Relaxed structures: Fm-3m Xe(110) on C2/c Lu2SiO5(10-1)

6 cells of Xe(110) on 2 of Lu2SiO5(10-1), with [001] along [101]; the film is strained by +1.1% and +0.1% in the plane and +0.2% along its normal. The learned potential PET-MAD placed the film on the substrate, for up to three pairs of terminations. DFT then relaxed up to 6 Å on each side of the interface, with the rest of the substrate held and the rest of the film rigid, and the same atoms of each slab alone.

The interface (Lu64O160Si32Xe54), relaxed in r2SCAN+rVV10:
310
Lattice="0 12.253 0 -13.1278 0 0 0 0 53.76" pbc="T T F"
O -10.299 3.029 6.923
O -3.735 3.029 6.923
O -12.667 9.154 6.912
O -6.103 9.154 6.912
O -11.415 0.48 7.072
O -4.851 0.48 7.072
O -11.55 6.607 7.073
O -4.986 6.607 7.073
Lu -11.517 4.588 7.65
Lu -4.953 4.588 7.65
Lu -11.453 10.714 7.65
Lu -4.889 10.714 7.65
Si -10.614 1.693 7.77
Si -4.05 1.693 7.77
Si -12.356 7.82 7.764
Si -5.792 7.82 7.764
O -6.983 4.114 7.871
O -0.419 4.114 7.871
O -9.423 10.239 7.874
O -2.859 10.239 7.874
O -9.267 1.162 8.572
O -2.703 1.162 8.572
Lu -7.283 2.132 8.629
Lu -0.719 2.132 8.629
O -7.14 7.288 8.563
O -0.576 7.288 8.563
Lu -9.127 8.257 8.629
Lu -2.563 8.257 8.629
O -11.649 2.293 8.942
O -5.085 2.293 8.942
O -11.326 8.423 8.94
O -4.762 8.423 8.94
O -9.445 6.1 9.302
O -2.881 6.1 9.302
O -6.963 12.227 9.299
O -0.399 12.227 9.299
Lu -7.422 5.306 9.626
Lu -0.858 5.306 9.626
Lu -8.985 11.431 9.628
Lu -2.421 11.431 9.628
O -11.79 5.066 9.812
O -5.226 5.066 9.812
O -11.18 11.191 9.813
O -4.616 11.191 9.813
O -7.303 3.161 10.448
O -0.739 3.161 10.448
O -9.109 9.286 10.449
O -2.545 9.286 10.449
Si -10.448 5.697 10.512
Si -3.884 5.697 10.512
Si -12.523 11.823 10.51
Si -5.959 11.823 10.51
Lu -11.511 2.904 11.02
Lu -4.947 2.904 11.02
Lu -11.461 9.032 11.019
Lu -4.897 9.032 11.019
O -9.869 4.393 11.272
O -3.305 4.393 11.272
O -13.106 10.518 11.268
O -6.542 10.518 11.268
O -12.199 0.799 11.48
O -5.635 0.799 11.48
O -10.774 6.926 11.48
O -4.21 6.926 11.48
O -7.521 5.614 11.91
O -0.958 5.614 11.91
O -8.887 11.74 11.911
O -2.323 11.74 11.911
O -9.814 1.993 12.189
O -3.25 1.993 12.189
O -6.596 8.121 12.191
O -0.032 8.121 12.191
Lu -8.164 3.484 12.399
Lu -1.6 3.484 12.399
Lu -8.246 9.611 12.399
Lu -1.682 9.611 12.399
Si -9.238 0.679 12.944
Si -2.674 0.679 12.944
O -12.484 3.15 12.891
O -5.92 3.15 12.891
Si -7.172 6.806 12.944
Si -0.608 6.806 12.944
O -10.489 9.276 12.891
O -3.925 9.276 12.891
Lu -12.31 1.051 13.649
Lu -5.746 1.051 13.649
Lu -10.664 7.177 13.649
Lu -4.1 7.177 13.649
O -7.929 1.282 13.731
O -1.365 1.282 13.731
O -8.481 7.409 13.731
O -1.917 7.409 13.731
O -10.315 0.205 14.062
O -3.751 0.205 14.062
O -12.659 6.331 14.062
O -6.095 6.331 14.062
O -10.315 5.099 14.289
O -3.751 5.099 14.289
O -12.659 11.226 14.289
O -6.095 11.226 14.289
O -7.929 4.022 14.62
O -1.365 4.022 14.62
O -8.481 10.148 14.62
O -1.917 10.148 14.62
Lu -12.31 4.253 14.701
Lu -5.746 4.253 14.701
Lu -10.664 10.38 14.701
Lu -4.1 10.38 14.701
Si -9.238 4.625 15.407
Si -2.674 4.625 15.407
Si -7.172 10.751 15.407
Si -0.608 10.751 15.407
O -12.484 2.154 15.46
O -5.92 2.154 15.46
O -10.489 8.281 15.46
O -3.925 8.281 15.46
Lu -8.164 1.82 15.951
Lu -1.6 1.82 15.951
Lu -8.246 7.946 15.951
Lu -1.682 7.946 15.951
O -9.808 3.302 16.159
O -3.244 3.302 16.159
O -6.602 9.429 16.159
O -0.038 9.429 16.159
O -8.863 5.84 16.4
O -2.299 5.84 16.4
O -7.547 11.967 16.4
O -0.983 11.967 16.4
O -12.145 4.529 16.883
O -5.581 4.529 16.883
O -10.829 10.656 16.883
O -4.265 10.656 16.883
O -9.884 0.941 17.123
O -3.32 0.941 17.123
O -13.09 7.067 17.123
O -6.526 7.067 17.123
Lu -11.528 2.423 17.331
Lu -4.964 2.423 17.331
Lu -11.446 8.55 17.331
Lu -4.882 8.55 17.331
O -7.208 2.089 17.823
O -0.643 2.089 17.823
O -9.202 8.215 17.823
O -2.638 8.215 17.823
Si -12.52 5.745 17.876
Si -5.956 5.745 17.876
Si -10.454 11.871 17.876
Si -3.89 11.871 17.876
Lu -9.028 6.117 18.582
Lu -2.464 6.117 18.582
Lu -7.382 12.243 18.582
Lu -0.818 12.243 18.582
O -11.763 0.222 18.663
O -5.199 0.222 18.663
O -11.211 6.348 18.663
O -4.647 6.348 18.663
O -7.033 5.27 18.994
O -0.469 5.27 18.994
O -9.377 11.397 18.994
O -2.813 11.397 18.994
O -9.377 4.038 19.221
O -2.813 4.038 19.221
O -7.033 10.165 19.221
O -0.469 10.165 19.221
O -11.763 2.961 19.552
O -5.199 2.961 19.552
Lu -7.382 3.192 19.633
Lu -0.818 3.192 19.633
O -11.211 9.087 19.552
O -4.647 9.087 19.552
Lu -9.028 9.319 19.633
Lu -2.464 9.319 19.633
Si -10.454 3.564 20.339
Si -3.89 3.564 20.339
Si -12.52 9.69 20.339
Si -5.956 9.69 20.339
O -7.208 1.093 20.392
O -0.643 1.093 20.392
O -9.202 7.22 20.392
O -2.638 7.22 20.392
Lu -11.528 0.743 20.885
Lu -4.966 0.745 20.883
Lu -11.447 6.869 20.885
Lu -4.879 6.872 20.882
O -9.89 2.241 21.103
O -3.328 2.241 21.102
O -13.084 8.368 21.104
O -6.518 8.367 21.102
O -10.805 4.766 21.368
O -4.24 4.767 21.366
O -12.169 10.893 21.367
O -5.606 10.894 21.366
O -7.521 3.451 21.79
O -0.964 3.455 21.79
O -8.881 9.58 21.789
O -2.325 9.579 21.79
O -6.584 5.989 22.023
O -0.027 5.992 22.022
O -9.819 12.117 22.02
O -3.261 12.117 22.024
Lu -8.174 1.342 22.245
Lu -1.611 1.343 22.241
Lu -8.233 7.468 22.24
Lu -1.673 7.47 22.247
O -12.412 1.054 22.787
O -5.849 1.06 22.787
Si -7.163 4.671 22.772
Si -0.603 4.673 22.775
O -10.563 7.18 22.788
O -3.995 7.186 22.784
Si -9.243 10.799 22.773
Si -2.683 10.799 22.773
O -8.496 5.312 23.496
O -1.932 5.316 23.506
O -7.913 11.442 23.502
O -1.349 11.439 23.498
Lu -10.686 5.057 23.604
Lu -4.124 5.06 23.599
Lu -12.287 11.182 23.603
Lu -5.721 11.189 23.6
O -12.678 4.226 23.93
O -6.119 4.228 23.935
O -10.295 10.35 23.927
O -3.728 10.357 23.936
O -7.964 1.946 24.334
O -1.403 1.951 24.321
O -8.442 8.071 24.32
O -1.885 8.082 24.335
Lu -12.349 2.088 24.568
Lu -5.78 2.089 24.57
O -10.377 3.058 24.554
O -3.811 3.072 24.56
Lu -10.623 8.214 24.57
Lu -4.07 8.214 24.566
O -12.596 9.185 24.563
O -6.037 9.2 24.55
O -12.656 0.134 25.343
O -6.078 0.135 25.346
O -10.314 6.26 25.348
O -3.773 6.262 25.34
Si -9.063 2.568 25.429
Si -2.49 2.577 25.424
Si -7.353 8.7 25.417
Si -0.787 8.699 25.435
Lu -8.301 5.838 25.638
Lu -1.539 11.966 25.639
Lu -1.762 5.845 25.658
Lu -8.09 11.969 25.654
O -8.357 3.821 26.148
O -1.769 3.821 26.143
O -8.078 9.943 26.135
O -1.486 9.953 26.159
O -9.404 1.245 26.29
O -2.834 1.256 26.283
O -6.999 7.38 26.274
O -0.455 7.374 26.297
Xe -11.76 5.269 28.72
Xe -11.742 11.551 28.829
Xe -3.001 5.655 28.952
Xe -7.33 11.726 29.037
Xe -2.977 11.432 29.123
Xe -7.405 5.397 29.176
Xe -0.815 2.36 31.192
Xe -9.572 8.494 31.201
Xe -0.757 8.454 31.239
Xe -9.592 2.339 31.265
Xe -5.147 2.396 31.277
Xe -5.222 8.521 31.304
Xe -11.771 11.55 33.444
Xe -11.749 5.417 33.45
Xe -7.397 5.393 33.504
Xe -3.001 5.425 33.461
Xe -7.386 11.549 33.462
Xe -2.991 11.537 33.491
Xe -9.566 2.354 35.617
Xe -5.19 2.354 35.617
Xe -0.814 2.354 35.617
Xe -9.566 8.481 35.617
Xe -5.19 8.481 35.617
Xe -0.814 8.481 35.617
Xe -11.754 5.418 37.785
Xe -7.378 5.418 37.785
Xe -3.002 5.418 37.785
Xe -11.754 11.544 37.785
Xe -7.378 11.544 37.785
Xe -3.002 11.544 37.785
Xe -9.566 2.354 39.953
Xe -5.19 2.354 39.953
Xe -0.814 2.354 39.953
Xe -9.566 8.481 39.953
Xe -5.19 8.481 39.953
Xe -0.814 8.481 39.953
Xe -11.784 5.416 42.168
Xe -7.408 5.416 42.168
Xe -3.032 5.416 42.168
Xe -11.784 11.542 42.168
Xe -7.408 11.542 42.168
Xe -3.032 11.542 42.168
Xe -9.59 2.352 44.367
Xe -5.214 2.352 44.367
Xe -0.838 2.352 44.367
Xe -9.59 8.478 44.367
Xe -5.214 8.478 44.367
Xe -0.838 8.478 44.367
Xe -11.767 5.418 46.623
Xe -7.391 5.418 46.623
Xe -3.015 5.418 46.623
Xe -11.767 11.545 46.623
Xe -7.391 11.545 46.623
Xe -3.015 11.545 46.623

The strained slab of Fm-3m Xe(110) alone (Xe54), relaxed in r2SCAN+rVV10:
54
Lattice="0 12.253 0 -13.1278 0 0 0 0 30.72" pbc="T T F"
Xe -11.774 5.411 6.538
Xe -7.393 5.416 6.534
Xe -3.01 5.408 6.528
Xe -11.777 11.538 6.54
Xe -7.389 11.54 6.526
Xe -3.018 11.54 6.528
Xe -9.584 2.356 8.786
Xe -5.197 2.35 8.782
Xe -0.83 2.351 8.787
Xe -9.591 8.474 8.78
Xe -5.206 8.476 8.79
Xe -0.833 8.477 8.789
Xe -11.763 5.411 10.969
Xe -7.38 5.412 10.966
Xe -3.01 5.407 10.968
Xe -11.756 11.544 10.975
Xe -7.38 11.54 10.978
Xe -3.008 11.545 10.979
Xe -9.567 2.35 13.188
Xe -5.191 2.35 13.188
Xe -0.815 2.35 13.188
Xe -9.567 8.477 13.188
Xe -5.191 8.477 13.188
Xe -0.815 8.477 13.188
Xe -11.755 5.414 15.356
Xe -7.379 5.414 15.356
Xe -3.003 5.414 15.356
Xe -11.755 11.54 15.356
Xe -7.379 11.54 15.356
Xe -3.003 11.54 15.356
Xe -9.567 2.35 17.524
Xe -5.191 2.35 17.524
Xe -0.815 2.35 17.524
Xe -9.567 8.477 17.524
Xe -5.191 8.477 17.524
Xe -0.815 8.477 17.524
Xe -11.784 5.412 19.739
Xe -7.409 5.412 19.739
Xe -3.033 5.412 19.739
Xe -11.784 11.538 19.739
Xe -7.409 11.538 19.739
Xe -3.033 11.538 19.739
Xe -9.591 2.348 21.937
Xe -5.215 2.348 21.937
Xe -0.839 2.348 21.937
Xe -9.591 8.474 21.937
Xe -5.215 8.474 21.937
Xe -0.839 8.474 21.937
Xe -11.768 5.414 24.194
Xe -7.392 5.414 24.194
Xe -3.016 5.414 24.194
Xe -11.768 11.541 24.194
Xe -7.392 11.541 24.194
Xe -3.016 11.541 24.194
